Relaxed point defects in KBeP (P63/mmc)

Each is one defect in a periodic cell, named by the atoms that it adds and removes. Nearby atoms may have rearranged, and its site needn't be the most stable one. Unless it was free, the lattice is the bulk crystal's, which may come from another functional.

One P vacancy (Be18K18P17, charge +3), relaxed in r2SCAN:
53
Lattice="0 0 10.2948 11.2194 0 0 5.6097 9.7163 0" pbc="T T T"
Be 2.52 0.706 2.572
Be 8.694 0.702 2.57
Be 5.607 1.048 2.571
P 3.8 2.213 2.573
P 7.421 2.211 2.568
Be 3.787 4.339 2.572
Be 7.432 4.337 2.57
Be 11.225 5.057 2.572
P 5.612 5.407 2.57
P 9.275 5.419 2.571
P 13.175 5.433 2.572
Be 5.613 7.506 2.571
Be 9.385 7.567 2.571
Be 13.06 7.576 2.572
P 7.465 8.564 2.571
P 11.222 8.647 2.571
P 14.984 8.57 2.572
K 1.882 3.248 5.202
K 5.611 3.244 5.231
K 9.341 3.243 5.2
K 3.751 6.478 5.226
K 7.478 6.476 5.223
K 5.615 9.702 5.198
K 11.223 6.532 5.294
K 9.4 9.686 5.295
K 13.05 9.689 5.297
P 1.867 1.079 7.718
P 5.611 1.084 7.719
P 9.358 1.08 7.72
Be 3.741 2.17 7.719
Be 7.487 2.168 7.719
Be 11.225 2.164 7.719
P 3.741 4.315 7.719
P 7.483 4.313 7.72
P 11.221 4.311 7.719
Be 5.615 5.404 7.719
Be 9.349 5.398 7.719
Be 13.098 5.399 7.719
P 5.612 7.556 7.719
P 9.345 7.551 7.718
P 13.098 7.551 7.719
Be 7.478 8.64 7.718
Be 11.224 8.642 7.719
Be 14.971 8.642 7.72
K 11.219 6.533 10.145
K 9.394 9.686 10.142
K 13.045 9.688 10.141
K 1.881 3.246 10.236
K 5.61 3.243 10.206
K 9.341 3.244 10.237
K 3.75 6.478 10.211
K 7.477 6.476 10.212
K 5.616 9.702 10.24

One P vacancy (Be18K18P17, charge +2, atomic moments summing to 0.3 μB), relaxed in r2SCAN:
53
Lattice="0 0 10.2948 11.2194 0 0 5.6097 9.7163 0" pbc="T T T"
Be 8.906 0.83 2.572
Be 2.29 0.851 2.571
Be 5.61 1.057 2.571
P 3.79 2.199 2.572
P 7.439 2.201 2.571
Be 3.769 4.339 2.571
Be 7.457 4.34 2.572
Be 11.226 4.721 2.571
P 5.616 5.407 2.571
P 9.314 5.421 2.572
P 13.137 5.424 2.57
Be 5.614 7.524 2.571
Be 9.385 7.571 2.571
Be 13.06 7.568 2.571
P 7.472 8.598 2.571
P 14.976 8.594 2.572
P 11.226 8.65 2.571
K 0.004 0.005 5.178
K 1.871 3.239 5.177
K 5.614 3.244 5.206
K 9.356 3.239 5.178
K 3.744 6.478 5.202
K 7.483 6.479 5.2
K 11.221 6.503 5.232
K 9.383 9.696 5.243
K 13.06 9.696 5.249
P 1.865 1.077 7.717
P 5.611 1.085 7.719
P 9.358 1.077 7.72
Be 3.738 2.166 7.718
Be 7.49 2.167 7.72
Be 11.224 2.17 7.719
P 3.743 4.313 7.718
P 7.479 4.314 7.72
P 11.221 4.317 7.719
Be 5.614 5.409 7.719
Be 9.35 5.398 7.719
Be 13.098 5.398 7.719
P 9.351 7.549 7.718
P 13.091 7.55 7.719
P 5.612 7.561 7.719
Be 7.484 8.642 7.718
Be 11.223 8.644 7.719
Be 14.965 8.642 7.719
K 5.611 3.244 10.231
K 3.744 6.477 10.236
K 7.482 6.479 10.238
K 11.22 6.502 10.205
K 9.381 9.697 10.193
K 13.057 9.695 10.188
K 0.003 0.005 10.259
K 1.869 3.238 10.26
K 9.355 3.24 10.261

One Be vacancy (Be17K18P18, charge -2), loosely relaxed in r2SCAN:
53
Lattice="0 0 10.2948 11.2194 0 0 5.6097 9.7163 0" pbc="T T T"
Be 1.862 1.079 2.572
Be 5.609 1.08 2.572
Be 9.358 1.08 2.572
P 3.735 2.164 2.572
P 7.489 2.164 2.573
P 11.222 2.163 2.572
Be 3.727 4.307 2.572
Be 7.49 4.308 2.572
Be 11.219 4.304 2.572
P 5.612 5.399 2.572
P 9.354 5.397 2.571
P 13.088 5.396 2.574
Be 9.344 7.549 2.571
Be 13.094 7.549 2.573
Be 5.609 7.56 2.572
P 7.477 8.644 2.571
P 11.222 8.64 2.573
P 14.967 8.645 2.574
K 7.477 0 5.175
K 5.611 3.235 5.183
K 7.489 6.48 5.181
K 11.219 6.487 5.172
K 14.956 6.478 5.181
K 9.359 9.713 5.172
K 11.223 0.112 5.33
K 9.46 3.179 5.348
K 12.984 3.181 5.349
P 1.984 1.014 7.715
P 9.24 1.015 7.725
P 5.613 1.072 7.72
Be 3.762 2.107 7.719
Be 7.467 2.11 7.721
P 3.737 4.319 7.721
P 7.484 4.321 7.719
P 11.221 4.45 7.716
Be 5.612 5.401 7.72
Be 9.399 5.461 7.72
Be 13.048 5.46 7.719
P 5.612 7.552 7.719
P 9.358 7.567 7.726
P 13.086 7.568 7.719
Be 11.225 8.649 7.721
Be 7.546 8.656 7.72
Be 14.904 8.657 7.72
K 11.222 0.108 10.112
K 9.457 3.185 10.095
K 12.975 3.174 10.083
K 3.747 -0.001 10.266
K 7.474 -0.001 10.268
K 5.609 3.234 10.257
K 7.486 6.479 10.259
K 11.222 6.485 10.268
K 14.953 6.478 10.259

One Be vacancy (Be17K18P18, charge -1, atomic moments summing to 0.5 μB), relaxed in r2SCAN:
53
Lattice="0 0 10.2948 11.2194 0 0 5.6097 9.7163 0" pbc="T T T"
K 11.221 6.504 0.024
Be 1.864 1.076 2.571
Be 5.608 1.083 2.572
Be 9.359 1.082 2.574
P 3.734 2.168 2.572
P 7.488 2.163 2.573
P 11.226 2.166 2.573
Be 3.734 4.312 2.576
Be 7.488 4.306 2.572
Be 11.216 4.307 2.572
P 5.616 5.402 2.572
P 9.352 5.401 2.572
P 13.09 5.395 2.574
Be 5.607 7.563 2.572
Be 9.345 7.555 2.572
Be 13.097 7.551 2.573
P 7.477 8.643 2.572
P 11.226 8.645 2.573
P 14.966 8.649 2.574
K 7.481 6.483 5.147
K 11.221 6.504 5.121
K 9.357 9.715 5.145
K 7.478 0.001 5.153
K 5.614 3.224 5.16
K 14.96 6.487 5.152
K 11.222 0.105 5.285
K 9.43 3.186 5.275
K 13.018 3.19 5.269
P 1.991 1.027 7.721
P 9.25 1.03 7.718
P 5.611 1.057 7.72
Be 3.771 2.108 7.721
Be 7.464 2.097 7.719
P 3.749 4.304 7.721
P 7.466 4.303 7.719
P 11.226 4.519 7.72
Be 5.611 5.401 7.72
Be 9.318 5.415 7.72
Be 13.121 5.428 7.72
P 5.606 7.546 7.72
P 9.358 7.555 7.719
P 13.079 7.557 7.72
Be 7.497 8.64 7.72
Be 11.221 8.635 7.72
Be 14.928 8.652 7.719
K 11.217 0.105 10.156
K 9.427 3.185 10.165
K 13.015 3.19 10.17
K 7.479 0.002 10.287
K 5.613 3.224 10.28
K 7.482 6.484 10.291
K 14.959 6.487 10.289
K 9.358 9.714 10.294

One interstitial P atom (Be18K18P19, charge +1), relaxed in r2SCAN:
55
Lattice="0 0 10.2948 11.2194 0 0 5.6097 9.7163 0" pbc="T T T"
P 1.919 1.951 1.344
Be 5.628 0.968 2.521
Be 9.352 0.971 2.501
P 7.491 2.094 2.524
Be 7.484 4.24 2.54
P 5.607 5.304 2.547
Be 13.095 7.544 2.545
P 11.207 8.59 2.544
P 14.99 8.593 2.537
P 11.298 2.18 2.637
Be 3.717 4.337 2.613
Be 11.247 4.347 2.604
P 9.362 5.309 2.559
P 13.094 5.419 2.562
Be 5.59 7.426 2.607
Be 9.375 7.43 2.619
P 3.697 2.159 2.711
Be 1.893 0.643 2.79
P 7.485 8.342 2.79
K 3.773 6.516 5.116
K 11.186 6.524 5.115
K 1.866 3.231 5.152
K 5.649 3.194 5.166
K 9.31 3.185 5.15
K 7.477 6.33 5.215
K 5.575 9.636 5.214
K 9.387 9.626 5.233
K 13.092 9.69 5.158
P 3.757 4.344 7.523
P 11.182 4.35 7.499
Be 13.087 5.463 7.486
P 1.858 1.099 7.672
P 5.598 1.079 7.725
P 9.352 1.074 7.715
Be 3.723 2.18 7.667
Be 7.478 2.152 7.729
Be 11.222 2.186 7.657
Be 5.615 5.409 7.687
Be 9.329 5.405 7.679
P 5.615 7.556 7.725
P 9.333 7.55 7.73
P 13.08 7.568 7.697
Be 11.204 8.648 7.716
Be 14.968 8.644 7.714
Be 7.477 8.659 7.708
P 7.467 4.297 7.758
K 13.045 4.093 9.867
K 5.508 3.199 10.247
K 9.42 3.207 10.236
K 9.298 9.648 10.241
K 5.68 9.677 10.247
K 13.093 9.696 10.232
K 7.476 6.43 10.275
K 3.814 6.539 10.257
K 11.132 6.554 10.26

One interstitial P atom (Be18K18P19, charge +3), loosely relaxed in r2SCAN:
55
Lattice="0 0 10.2948 11.2194 0 0 5.6097 9.7163 0" pbc="T T T"
P 9.551 1.205 2.011
Be 5.529 1.072 2.541
Be 13.071 7.511 2.543
P 11.244 8.647 2.54
Be 1.975 1.056 2.59
P 3.792 2.224 2.57
Be 3.802 4.362 2.582
Be 7.528 4.432 2.587
Be 11.265 4.403 2.599
P 5.659 5.43 2.596
P 9.401 5.407 2.562
P 13.165 5.435 2.589
Be 5.756 7.533 2.582
Be 9.292 7.507 2.566
P 7.529 8.672 2.555
P 7.54 2.116 2.695
P 11.388 2.245 2.728
P 14.977 8.732 2.676
Be 13.026 9.684 2.699
K 3.796 0.043 5.236
K 0.064 0.056 5.229
K 9.434 3.253 5.229
K 7.55 6.513 5.238
K 11.288 6.501 5.235
K 1.993 3.309 5.268
K 5.644 3.292 5.262
K 3.808 6.485 5.26
K 7.56 0.039 5.507
P 1.948 1.12 7.704
P 5.668 1.123 7.749
P 9.441 1.129 7.726
Be 3.809 2.212 7.74
Be 7.555 2.227 7.732
Be 11.308 2.212 7.712
P 7.549 4.36 7.708
P 11.295 4.357 7.703
Be 5.681 5.441 7.727
Be 9.427 5.446 7.699
Be 13.163 5.439 7.74
P 5.684 7.587 7.711
P 9.415 7.593 7.712
Be 7.554 8.684 7.701
Be 11.274 8.671 7.741
Be 15.056 8.675 7.735
P 3.809 4.358 7.757
P 13.163 7.581 7.752
K 7.586 0.059 10.029
K 0.148 0.011 10.141
K 9.438 3.362 10.137
K 3.775 0.036 10.191
K 1.932 3.281 10.226
K 5.672 3.297 10.228
K 3.82 6.5 10.231
K 7.543 6.508 10.191
K 11.271 6.489 10.197

One interstitial P atom (Be18K18P19, charge -1), loosely relaxed in r2SCAN:
55
Lattice="0 0 10.2948 11.2194 0 0 5.6097 9.7163 0" pbc="T T T"
K 3.743 6.473 0.032
K 11.215 6.472 0.032
K 13.088 9.715 0.034
K 13.082 3.492 0.166
K 9.56 9.585 0.17
K 16.61 9.588 0.178
Be 1.872 1.073 2.634
Be 5.622 1.078 2.624
Be 9.332 1.084 2.625
P 3.754 2.166 2.624
P 7.478 2.167 2.629
P 11.212 2.16 2.628
Be 3.752 4.316 2.627
Be 7.482 4.312 2.626
Be 11.204 4.31 2.626
P 5.616 5.391 2.63
P 9.352 5.397 2.625
P 13.088 5.429 2.626
Be 5.613 7.527 2.626
Be 9.343 7.533 2.624
Be 13.093 7.551 2.625
P 7.48 8.627 2.626
P 11.247 8.618 2.623
P 14.942 8.625 2.624
K 13.094 3.49 5.088
K 9.568 9.59 5.082
K 16.617 9.586 5.081
K 3.742 6.475 5.218
K 11.213 6.471 5.219
K 13.09 9.713 5.216
K 5.548 3.2 5.266
K 9.421 3.2 5.267
K 7.483 6.556 5.261
P 1.87 1.077 6.712
P 5.603 1.056 7.77
P 9.355 1.055 7.773
Be 3.616 2.094 7.769
Be 7.482 2.148 7.772
Be 11.344 2.096 7.776
P 3.712 4.322 7.768
P 7.477 4.319 7.77
P 11.245 4.323 7.774
Be 5.596 5.416 7.771
Be 9.363 5.413 7.774
Be 13.089 5.413 7.772
P 5.593 7.575 7.774
P 9.366 7.572 7.775
P 13.086 7.552 7.774
Be 11.226 8.637 7.773
Be 14.954 8.637 7.773
Be 7.482 8.784 7.768
P 1.868 1.08 8.822
K 5.542 3.198 10.278
K 9.414 3.199 10.282
K 7.478 6.553 10.287

One interstitial P atom (Be18K18P19, charge -3), loosely relaxed in r2SCAN:
55
Lattice="0 0 10.2948 11.2194 0 0 5.6097 9.7163 0" pbc="T T T"
K 5.61 3.243 0.025
K 9.5 3.057 0.141
K 12.934 3.055 0.134
K 11.222 6.478 0.09
K 9.115 9.676 0.132
K 13.334 9.672 0.138
K 7.388 6.732 0.152
K 15.052 6.72 0.151
P 5.571 9.61 1.607
Be 5.607 1.09 2.468
P 3.72 2.145 2.499
P 7.494 2.147 2.5
Be 3.749 4.297 2.477
Be 7.468 4.299 2.478
P 5.611 5.403 2.51
P 9.336 5.394 2.493
P 13.107 5.398 2.483
P 11.226 8.646 2.46
Be 1.671 0.947 2.628
Be 9.524 0.963 2.653
Be 11.218 4.356 2.7
Be 9.376 7.537 2.71
Be 13.071 7.541 2.719
Be 5.61 7.709 2.707
P 11.217 2.353 3.119
P 7.644 8.527 3.211
P 14.803 8.538 3.248
K 11.228 0.026 5.134
K 3.927 0.103 5.107
K 7.293 0.11 5.115
K 5.612 3.246 5.088
K 2.034 3.341 5.099
K 9.183 3.334 5.103
K 3.748 6.26 5.126
K 7.481 6.267 5.123
K 11.222 6.484 5.103
P 1.953 1.131 7.418
P 9.277 1.13 7.436
Be 11.225 2.246 7.451
P 5.614 7.489 7.465
Be 7.548 8.618 7.453
Be 14.901 8.619 7.455
Be 3.769 2.189 7.736
Be 7.463 2.186 7.742
P 11.216 4.337 7.748
P 9.364 7.552 7.743
P 13.078 7.55 7.738
P 5.612 1.079 7.824
P 3.738 4.326 7.835
P 7.482 4.324 7.844
Be 5.615 5.395 7.754
Be 9.348 5.41 7.794
Be 13.096 5.409 7.794
Be 11.224 8.65 7.791
K 11.239 0.056 9.216

One interstitial P atom (Be18K18P19, charge +2, atomic moments summing to 0.5 μB), loosely relaxed in r2SCAN:
55
Lattice="0 0 10.2948 11.2194 0 0 5.6097 9.7163 0" pbc="T T T"
P 9.414 1.469 1.91
Be 1.951 1.055 2.585
Be 5.655 1.079 2.575
P 3.819 2.171 2.575
Be 3.805 4.31 2.585
Be 11.252 4.38 2.576
Be 7.529 4.476 2.596
P 13.14 5.332 2.579
P 5.654 5.416 2.602
P 9.415 5.456 2.553
Be 13.137 7.407 2.609
Be 5.721 7.52 2.62
Be 9.366 7.569 2.561
P 7.539 8.663 2.572
P 11.382 8.674 2.55
Be 13.35 9.714 2.644
P 7.508 2.264 2.7
P 11.334 2.261 2.673
P 14.959 8.41 2.823
K 3.794 0.037 5.205
K 11.237 0.044 5.173
K 1.97 3.27 5.229
K 5.626 3.295 5.242
K 9.428 3.255 5.185
K 7.53 6.542 5.208
K 11.303 6.503 5.195
K 3.795 6.387 5.275
K 7.532 0.013 5.459
P 1.928 1.113 7.721
P 5.661 1.125 7.74
P 9.427 1.134 7.708
Be 3.795 2.201 7.748
Be 7.547 2.232 7.712
Be 11.294 2.212 7.703
P 7.533 4.374 7.674
P 11.292 4.366 7.666
Be 5.666 5.446 7.738
Be 13.159 5.435 7.742
Be 9.419 5.46 7.668
P 5.671 7.594 7.732
P 9.408 7.598 7.718
Be 7.538 8.687 7.718
Be 11.269 8.673 7.74
Be 15.043 8.677 7.732
P 3.801 4.345 7.783
P 13.154 7.579 7.757
K 7.572 0.062 10.034
K 9.433 3.51 10.072
K 0.072 0.015 10.233
K 3.789 0.04 10.241
K 7.52 6.535 10.233
K 11.302 6.5 10.238
K 1.911 3.255 10.25
K 5.682 3.288 10.254
K 3.798 6.493 10.282

One interstitial Be atom (Be19K18P18, charge +2), relaxed in r2SCAN:
55
Lattice="0 0 10.2948 11.2194 0 0 5.6097 9.7163 0" pbc="T T T"
Be 11.221 0.004 2.557
Be 1.947 1.114 2.564
Be 5.61 1.079 2.564
Be 9.276 1.109 2.566
P 11.221 2.119 2.562
P 3.758 2.174 2.564
P 7.469 2.172 2.564
Be 3.743 4.317 2.564
Be 7.476 4.315 2.563
Be 11.218 4.386 2.562
P 5.612 5.392 2.564
P 9.346 5.396 2.561
P 13.097 5.394 2.562
Be 5.607 7.486 2.564
Be 9.421 7.511 2.562
Be 13.01 7.508 2.562
P 7.45 8.658 2.562
P 11.22 8.654 2.562
P 14.99 8.656 2.563
K 3.764 0.006 5.187
K 7.458 0.007 5.187
K 5.612 3.24 5.174
K 1.887 3.255 5.186
K 9.335 3.257 5.184
K 3.735 6.456 5.185
K 7.488 6.457 5.184
K 11.219 6.477 5.196
K 0.005 0 5.42
P 1.89 1.092 7.712
P 5.612 1.075 7.712
P 9.329 1.088 7.709
Be 3.76 2.174 7.712
Be 7.469 2.177 7.711
Be 11.221 2.185 7.709
P 3.736 4.317 7.712
P 7.482 4.321 7.712
P 11.221 4.317 7.711
Be 5.611 5.389 7.711
Be 9.353 5.403 7.711
Be 13.094 5.406 7.711
P 5.612 7.535 7.71
P 9.35 7.553 7.71
P 13.088 7.556 7.71
Be 7.503 8.636 7.709
Be 11.221 8.644 7.711
Be 14.944 8.633 7.708
K -0.001 0 9.993
K 3.762 0.008 10.237
K 7.458 0.009 10.236
K 1.888 3.253 10.239
K 9.333 3.254 10.239
K 3.736 6.456 10.239
K 7.485 6.456 10.239
K 11.218 6.477 10.221
K 5.611 3.24 10.252

One interstitial Be atom (Be19K18P18, charge +1, atomic moments summing to 0.4 μB), loosely relaxed in r2SCAN:
55
Lattice="0 0 10.2948 11.2194 0 0 5.6097 9.7163 0" pbc="T T T"
Be 11.211 0.022 2.56
Be 1.93 1.113 2.566
Be 5.61 1.064 2.563
Be 9.293 1.104 2.559
P 11.226 2.145 2.563
P 3.757 2.172 2.564
P 7.469 2.168 2.562
Be 3.731 4.319 2.561
Be 7.484 4.318 2.565
Be 11.222 4.358 2.563
P 5.61 5.401 2.563
P 9.334 5.39 2.566
P 13.1 5.388 2.563
Be 5.604 7.504 2.562
Be 9.4 7.527 2.561
Be 13.038 7.523 2.568
P 11.215 8.643 2.563
P 7.45 8.667 2.565
P 14.982 8.657 2.561
K 11.225 6.476 5.15
K 3.757 0.002 5.169
K 1.883 3.25 5.171
K 5.615 3.248 5.159
K 9.348 3.243 5.164
K 7.496 6.475 5.162
K 14.938 6.468 5.162
K 13.077 9.704 5.164
K 16.823 9.71 5.415
P 1.88 1.078 7.706
P 5.609 1.09 7.711
P 9.342 1.08 7.714
Be 3.746 2.17 7.712
Be 7.48 2.167 7.71
Be 11.224 2.196 7.709
P 3.75 4.314 7.713
P 7.475 4.313 7.71
P 11.218 4.328 7.709
Be 5.615 5.403 7.712
Be 9.344 5.4 7.709
Be 13.099 5.396 7.712
P 5.607 7.546 7.711
P 9.365 7.549 7.708
P 13.075 7.544 7.71
Be 7.513 8.625 7.707
Be 14.929 8.626 7.712
Be 11.224 8.654 7.711
K 5.617 9.713 10
K 1.879 3.243 10.253
K 5.613 3.247 10.263
K 9.347 3.248 10.258
K 7.498 6.473 10.26
K 11.228 6.476 10.271
K 14.939 6.472 10.261
K 9.363 9.715 10.253
K 13.078 9.704 10.26

P in place of one K atom (Be18K17P19, charge +2), loosely relaxed in r2SCAN:
54
Lattice="0 0 10.2948 11.2194 0 0 5.6097 9.7163 0" pbc="T T T"
P 10.907 0.164 1.322
Be 11.219 4.391 2.439
Be 5.601 1.074 2.53
P 3.759 2.18 2.544
Be 3.758 4.322 2.516
Be 7.48 4.335 2.534
P 5.615 5.416 2.548
P 9.367 5.373 2.49
P 13.103 5.38 2.49
Be 9.424 7.495 2.497
Be 12.972 7.479 2.453
P 11.234 8.647 2.5
Be 1.983 1.038 2.612
P 11.221 2.032 2.586
P 7.439 2.19 2.577
Be 5.701 7.529 2.61
P 7.528 8.639 2.626
P 15.051 8.694 2.586
Be 9.23 1.135 2.651
K 3.796 -0.001 5.193
K 5.608 3.247 5.172
K 1.887 3.257 5.181
K 9.345 3.266 5.194
K 7.514 6.441 5.183
K 3.73 6.457 5.184
K 11.22 6.471 5.175
K 5.636 9.7 5.236
K 13.06 9.71 5.201
P 1.879 1.075 7.632
P 9.36 1.081 7.645
P 5.613 7.556 7.638
P 5.612 1.084 7.717
Be 7.488 2.149 7.687
Be 11.23 2.132 7.698
Be 3.735 2.153 7.684
P 3.749 4.319 7.713
P 7.482 4.312 7.71
P 11.221 4.314 7.693
Be 5.618 5.405 7.688
Be 9.346 5.392 7.707
Be 13.097 5.389 7.71
P 9.355 7.559 7.69
P 13.099 7.554 7.69
Be 7.465 8.638 7.692
Be 11.228 8.638 7.712
Be 14.985 8.643 7.691
K 3.632 0.005 10.194
K 7.572 0.021 10.185
K 1.832 3.128 10.189
K 9.375 3.142 10.193
K 5.614 3.246 10.223
K 11.21 6.477 10.153
K 3.812 6.567 10.19
K 7.426 6.571 10.204

P in place of one K atom (Be18K17P19, charge -2), loosely relaxed in r2SCAN:
54
Lattice="0 0 10.2948 11.2194 0 0 5.6097 9.7163 0" pbc="T T T"
K 3.578 0.009 0.002
K 9.49 2.986 0.018
K 1.796 3.098 0.008
K 11.226 6.48 0.008
K 7.332 6.724 0.02
P 15.636 9.023 1.044
Be 9.518 1.003 2.441
Be 5.622 7.727 2.426
Be 5.663 1.109 2.516
P 7.537 2.149 2.479
Be 3.797 4.339 2.523
Be 7.487 4.315 2.472
P 9.362 5.406 2.507
P 13.138 5.413 2.532
P 5.63 5.452 2.478
P 11.259 8.668 2.511
Be 1.92 1.102 2.628
P 3.795 2.192 2.551
Be 11.254 4.334 2.58
Be 9.386 7.576 2.579
Be 13.107 7.56 2.621
P 11.322 2.231 2.719
P 7.589 8.685 2.738
P 14.945 8.627 3.09
K 3.806 0.032 5.144
K 9.341 3.201 5.063
K 1.925 3.287 5.142
K 5.658 3.266 5.085
K 7.442 6.488 5.056
K 11.199 6.467 5.109
K 0.088 0.056 5.184
K 7.416 0.067 5.16
K 3.77 6.385 5.155
P 9.332 1.084 7.606
P 5.606 7.536 7.608
P 1.871 1.08 7.667
P 5.596 1.082 7.69
Be 11.208 2.14 7.687
Be 3.729 2.159 7.688
Be 7.492 2.173 7.674
P 3.736 4.304 7.688
P 7.488 4.32 7.706
P 11.211 4.303 7.716
Be 5.624 5.408 7.673
Be 9.346 5.405 7.728
Be 13.074 5.398 7.696
P 13.079 7.548 7.665
P 9.333 7.559 7.714
Be 7.448 8.646 7.685
Be 11.209 8.632 7.699
Be 14.981 8.653 7.723
K 7.38 0.064 10.186
K 3.727 6.319 10.186
K 5.635 3.261 10.25

P in place of one K atom (Be18K17P19, charge -4), loosely relaxed in r2SCAN:
54
Lattice="0 0 10.2948 11.2194 0 0 5.6097 9.7163 0" pbc="T T T"
K 3.895 6.737 0.003
K 9.39 3.285 0.065
K 13.049 3.284 0.058
K 11.222 6.503 0.051
P 11.22 0.742 0.25
Be 1.527 1.018 2.183
Be 9.698 1.021 2.184
Be 5.611 1.1 2.429
P 3.703 2.141 2.43
P 7.525 2.143 2.438
Be 3.732 4.28 2.514
Be 7.49 4.284 2.517
P 11.222 8.651 2.511
P 5.613 5.358 2.561
P 9.332 5.44 2.585
P 13.115 5.438 2.58
Be 5.614 7.515 2.649
Be 9.303 7.576 2.601
Be 13.137 7.576 2.607
Be 11.224 4.372 2.697
P 7.454 8.597 2.743
P 14.996 8.595 2.75
P 11.225 2.343 2.934
K 3.729 0.042 5.022
K 7.494 0.038 5.023
K 11.212 0.088 5.122
K 5.623 3.183 5.096
K 3.723 6.401 5.136
K 7.5 6.412 5.142
K 11.218 6.447 5.146
K 1.896 3.22 5.213
K 9.334 3.22 5.211
P 1.927 1.002 7.546
P 5.607 7.495 7.539
P 9.287 1.006 7.559
Be 7.482 8.608 7.629
Be 14.963 8.609 7.633
P 5.611 1.026 7.701
Be 3.732 2.09 7.686
Be 7.493 2.095 7.691
P 3.74 4.276 7.747
P 7.48 4.282 7.74
Be 5.609 5.376 7.674
P 9.356 7.501 7.698
P 13.082 7.503 7.695
Be 11.22 8.606 7.722
Be 9.387 5.346 7.782
Be 13.056 5.348 7.784
P 11.219 4.229 7.882
Be 11.218 1.796 8.313
K 5.616 3.201 10.241
K 7.326 6.738 10.288
K 9.013 9.714 10.282
K 13.419 9.715 10.294

P in place of one Be atom (Be17K18P19, charge +3), loosely relaxed in r2SCAN:
54
Lattice="0 0 10.2948 11.2194 0 0 5.6097 9.7163 0" pbc="T T T"
K 5.612 3.248 0.046
K 3.751 6.476 0.042
K 7.471 6.474 0.041
K 11.218 6.491 0.049
K 1.884 3.246 0.072
K 9.337 3.244 0.072
K 5.611 9.7 0.07
K 9.365 9.699 0.053
K 13.07 9.699 0.053
Be 1.875 1.088 2.574
Be 5.611 1.089 2.573
Be 9.346 1.088 2.573
P 3.74 2.153 2.573
P 7.476 2.155 2.573
P 11.218 2.153 2.573
Be 3.743 4.331 2.573
Be 7.478 4.332 2.574
Be 11.221 4.332 2.573
P 5.608 5.392 2.573
P 9.349 5.394 2.574
P 13.088 5.395 2.572
Be 5.611 7.563 2.573
Be 9.348 7.565 2.574
Be 13.092 7.566 2.572
P 7.479 8.631 2.574
P 11.218 8.628 2.572
P 14.958 8.631 2.573
K 1.882 3.244 5.075
K 5.609 3.248 5.101
K 9.335 3.245 5.076
K 3.748 6.476 5.105
K 7.468 6.474 5.106
K 11.218 6.492 5.096
K 5.607 9.701 5.077
K 9.365 9.698 5.093
K 13.069 9.699 5.092
P 1.911 1.075 7.718
P 5.608 1.059 7.721
P 9.301 1.063 7.72
P 11.215 2.148 7.728
Be 3.807 2.241 7.72
Be 7.418 2.24 7.721
P 3.76 4.327 7.721
P 7.461 4.327 7.721
P 11.224 4.327 7.719
Be 5.614 5.42 7.721
Be 9.266 5.406 7.721
Be 13.183 5.411 7.72
P 9.355 7.548 7.719
P 5.61 7.555 7.721
P 13.075 7.55 7.721
Be 7.453 8.573 7.719
Be 11.216 8.63 7.72
Be 14.989 8.566 7.721

P in place of one Be atom (Be17K18P19, charge +2, atomic moments summing to 0.5 μB), loosely relaxed in r2SCAN:
54
Lattice="0 0 10.2948 11.2194 0 0 5.6097 9.7163 0" pbc="T T T"
K 1.88 3.243 0.081
K 5.611 3.249 0.059
K 9.342 3.243 0.082
K 3.75 6.477 0.056
K 7.473 6.477 0.055
K 11.218 6.49 0.065
K 5.611 9.712 0.083
K 9.362 9.703 0.069
K 13.073 9.703 0.07
Be 1.872 1.072 2.574
Be 5.606 1.074 2.571
Be 9.344 1.074 2.575
P 3.742 2.164 2.572
P 7.478 2.162 2.574
P 11.221 2.161 2.576
Be 3.741 4.316 2.573
Be 7.476 4.314 2.574
Be 11.216 4.314 2.574
P 5.612 5.402 2.573
P 9.35 5.402 2.574
P 13.089 5.399 2.573
Be 5.607 7.549 2.574
Be 9.345 7.549 2.572
Be 13.09 7.547 2.571
P 7.48 8.639 2.574
P 11.221 8.637 2.569
P 14.959 8.64 2.573
K 11.218 0 5.071
K 1.875 3.24 5.071
K 5.609 3.25 5.087
K 9.345 3.241 5.071
K 3.749 6.477 5.09
K 7.471 6.477 5.091
K 11.217 6.494 5.076
K 9.366 9.701 5.071
K 13.067 9.701 5.069
P 1.931 1.059 7.703
P 5.602 1.061 7.72
P 9.288 1.061 7.703
Be 3.797 2.243 7.719
Be 7.422 2.233 7.719
P 3.765 4.334 7.722
P 7.462 4.324 7.722
P 11.217 4.352 7.707
Be 5.619 5.422 7.722
Be 9.268 5.412 7.718
Be 13.175 5.404 7.718
P 13.075 7.545 7.718
P 5.605 7.558 7.721
P 9.36 7.554 7.716
Be 7.455 8.574 7.717
Be 11.221 8.632 7.719
Be 14.983 8.578 7.718
P 11.225 2.155 7.794

K in place of one P atom (Be18K19P17, charge +2), relaxed in r2SCAN:
54
Lattice="0 0 10.2948 11.2194 0 0 5.6097 9.7163 0" pbc="T T T"
Be 2.643 0.714 2.553
Be 8.515 0.664 2.59
Be 5.617 1.117 2.574
K 11.159 1.671 2.59
P 3.84 2.276 2.566
P 7.403 2.277 2.582
Be 3.752 4.425 2.566
Be 7.486 4.43 2.579
Be 11.229 4.698 2.567
P 5.621 5.459 2.573
P 9.333 5.496 2.585
P 13.127 5.491 2.563
Be 5.617 7.562 2.573
Be 9.391 7.608 2.579
Be 13.058 7.594 2.569
P 7.487 8.611 2.571
P 14.961 8.601 2.579
P 11.232 8.71 2.573
K 1.936 3.303 5.203
K 5.614 3.271 5.206
K 9.293 3.308 5.217
K 7.496 6.483 5.198
K 11.223 6.468 5.187
K 14.951 6.482 5.196
K 5.613 9.611 5.319
K 9.395 9.705 5.274
K 13.038 9.697 5.298
P 1.872 1.079 7.714
P 5.61 1.089 7.721
P 9.351 1.079 7.724
Be 3.743 2.174 7.717
Be 7.483 2.175 7.723
Be 11.224 2.177 7.719
P 3.745 4.321 7.717
P 7.477 4.322 7.724
P 11.221 4.318 7.718
Be 5.613 5.401 7.721
Be 9.358 5.402 7.72
Be 13.089 5.401 7.721
P 5.611 7.541 7.722
P 9.354 7.546 7.718
P 13.085 7.546 7.723
Be 7.496 8.634 7.718
Be 11.221 8.637 7.721
Be 14.951 8.633 7.723
K 5.617 9.614 10.126
K 1.938 3.301 10.229
K 5.61 3.271 10.235
K 9.293 3.309 10.231
K 7.497 6.485 10.247
K 14.949 6.48 10.243
K 9.4 9.701 10.157
K 13.043 9.702 10.154
K 11.219 6.468 10.252
